Relaxed structures from a DFT study of a 5-layer stack of BN in Ab Ca Bc Cb Ba stacking; sites lettered from the bottom, anions in capitals

They can include metastable forms, forms that only their symmetry keeps from distorting, and reference structures, such as a clean host or a free molecule. Many lattices were held, and may come from another functional.

A free-standing sheet (5 B and 5 N atoms), relaxed in r2SCAN+rVV10:
10
Lattice="2.1632 -1.2489 0 2.1632 1.2489 0 0 0 27" pbc="T T F"
N 0 0 6.958
B 1.442 0 6.96
B 0 0 10.236
N 2.884 0 10.236
N 1.442 0 13.497
B 2.884 0 13.497
B 1.442 0 16.766
N 2.884 0 16.767
B 0 0 20.04
N 1.442 0 20.042

A free-standing sheet (5 B and 5 N atoms), relaxed in rev-vdW-DF2:
10
Lattice="2.1726 -1.2544 0 2.1726 1.2544 0 0 0 27" pbc="T T F"
N 0 0 6.965
B 1.448 0 6.966
B 0 0 10.237
N 2.897 0 10.238
N 1.448 0 13.495
B 2.897 0 13.495
B 1.448 0 16.766
N 2.897 0 16.767
B 0 0 20.035
N 1.448 0 20.036

A free-standing sheet (5 B and 5 N atoms), relaxed in optB86b-vdW:
10
Lattice="2.1739 -1.2551 0 2.1739 1.2551 0 0 0 27" pbc="T T F"
N 0 0 6.99
B 1.449 0 6.991
B 0 0 10.248
N 2.899 0 10.249
N 1.449 0 13.496
B 2.899 0 13.496
B 1.449 0 16.755
N 2.899 0 16.755
B 0 0 20.01
N 1.449 0 20.01

A free-standing sheet (5 B and 5 N atoms), relaxed in LDA:
10
Lattice="2.156 -1.2447 0 2.156 1.2447 0 0 0 27" pbc="T T F"
N 0 0 7.036
B 1.437 0 7.037
B 0 0 10.264
N 2.875 0 10.265
N 1.437 0 13.493
B 2.875 0 13.493
B 1.437 0 16.741
N 2.875 0 16.741
B 0 0 19.964
N 1.437 0 19.965
